Relaxed structures: In0.125Ga0.875As0.625Sb0.375/Al0.4375Ga0.5625As0.3125Sb0.6875 on InP(001)

Each layer is strained to the substrate's lattice, and an alloy is one quasirandom cell.

Bulk Al0.4375Ga0.5625As0.3125Sb0.6875, strained in its (001) plane (7 Al, 5 As, 9 Ga and 11 Sb atoms), relaxed in r2SCAN+rVV10:
32
Lattice="8.3226 0 0 0 8.3226 0 0 0 12.1508" pbc="T T T"
Al 0.012 0.001 0.558
Ga 4.139 0.097 0.663
Ga 8.259 4.158 0.691
Ga 4.245 4.081 0.76
Sb 2.055 0.018 2.209
Sb 6.257 0.005 2.196
Sb 2.076 4.142 2.216
As 6.264 4.148 2.175
Al 6.251 2.207 3.686
Ga 6.239 6.12 3.674
Ga 2.083 6.238 3.749
Ga 2.067 2.082 3.783
Sb 4.164 2.119 5.316
Sb 8.312 2.119 5.312
Sb 4.166 6.198 5.303
Sb 8.316 6.196 5.3
Al 8.308 0.006 6.837
Ga 0.094 4.146 6.938
Al 4.17 8.315 6.862
Ga 4.053 4.163 6.958
Sb 2.063 0.009 8.447
Sb 6.254 0.028 8.448
As 2.058 4.137 8.436
Sb 6.247 4.143 8.412
Ga 1.999 6.126 9.893
Al 2.076 2.194 9.985
Al 6.358 6.232 9.965
Al 6.24 2.102 10.059
As 0.005 2.123 11.393
As 4.154 2.126 11.4
As 0.023 6.199 11.395
Sb 4.157 6.215 11.394

A superlattice of the two layers (9 Al, 23 As, 37 Ga, 2 In and 25 Sb atoms), relaxed in r2SCAN:
96
Lattice="8.3226 0 0 0 8.3226 0 0 0 35.8411" pbc="T T T"
Ga 8.302 0.003 0.758
Ga 0.006 4.152 0.85
Ga 4.177 8.316 0.771
Ga 4.153 4.162 0.864
As 2.067 0 2.133
As 6.25 0.001 2.137
As 6.252 4.149 2.221
As 2.067 4.153 2.258
Ga 6.303 6.272 3.516
Ga 2.076 2.026 3.606
Ga 6.245 2.035 3.561
Ga 2.001 6.285 3.566
As 4.194 1.978 4.961
As 8.291 1.983 4.955
Sb 4.182 6.318 5.038
As 8.283 6.341 4.96
Ga 8.236 0.008 6.441
In 8.249 4.16 6.438
Ga 4.265 0.116 6.562
In 4.256 4.024 6.58
Sb 2.051 0.047 8.003
As 6.287 0.041 7.996
Sb 2.043 4.123 8.195
As 6.299 4.129 8.183
Ga 6.252 6.287 9.426
Ga 6.343 2.042 9.535
Ga 2.085 6.299 9.589
Ga 1.953 2.027 9.713
Sb 4.186 2.046 11.09
As 8.271 2.046 11.103
Sb 4.204 6.273 11.091
Sb 8.29 6.271 11.086
Ga 8.295 4.057 12.537
Ga 8.3 0.099 12.603
Ga 4.177 4.154 12.635
Ga 4.176 0.004 12.707
As 2.043 4.126 13.948
As 2.043 0.03 14.022
As 6.275 0.031 14.03
As 6.27 4.127 13.982
Ga 1.967 6.21 15.32
Ga 6.348 6.229 15.31
Ga 2.072 2.108 15.426
Ga 6.246 2.091 15.418
As 4.176 2.106 16.805
As 8.305 2.104 16.808
Sb 4.17 6.229 16.764
As 8.305 6.212 16.794
Al 8.304 8.319 18.125
Ga 4.169 0.091 18.219
Ga 8.253 4.156 18.228
Ga 4.247 4.086 18.281
Sb 2.06 0.013 19.744
As 6.258 4.15 19.722
Sb 6.256 0.003 19.787
Sb 2.078 4.146 19.753
Ga 6.238 6.111 21.244
Ga 2.072 2.08 21.326
Al 6.248 2.217 21.25
Ga 2.085 6.24 21.299
Sb 4.161 2.121 22.882
Sb 8.318 2.125 22.868
Sb 4.162 6.197 22.871
Sb 8.321 6.197 22.865
Al 8.307 0.012 24.402
Al 4.174 8.317 24.431
Ga 0.097 4.147 24.509
Ga 4.049 4.163 24.531
Sb 2.063 0.012 26.015
Sb 6.257 0.03 26.024
As 2.058 4.137 26.014
Sb 6.248 4.146 25.989
Ga 2 6.129 27.471
Al 6.358 6.233 27.549
Al 6.241 2.104 27.641
Al 2.076 2.192 27.563
As 0.008 2.123 28.979
As 4.152 2.13 28.987
As 0.025 6.201 28.981
Sb 4.153 6.218 28.981
Al 0.021 0.003 30.298
Ga 4.128 0.102 30.405
Ga 8.261 4.159 30.437
Ga 4.241 4.086 30.506
Sb 6.257 0.005 31.916
As 6.263 4.148 31.928
Sb 2.054 0.023 31.975
Sb 2.074 4.14 31.979
Al 6.253 2.186 33.422
Ga 6.241 6.141 33.413
Ga 2.083 6.237 33.521
Ga 2.067 2.085 33.566
Sb 4.186 2.111 35.076
Sb 8.293 2.11 35.078
Sb 4.184 6.206 35.06
Sb 8.301 6.208 35.058
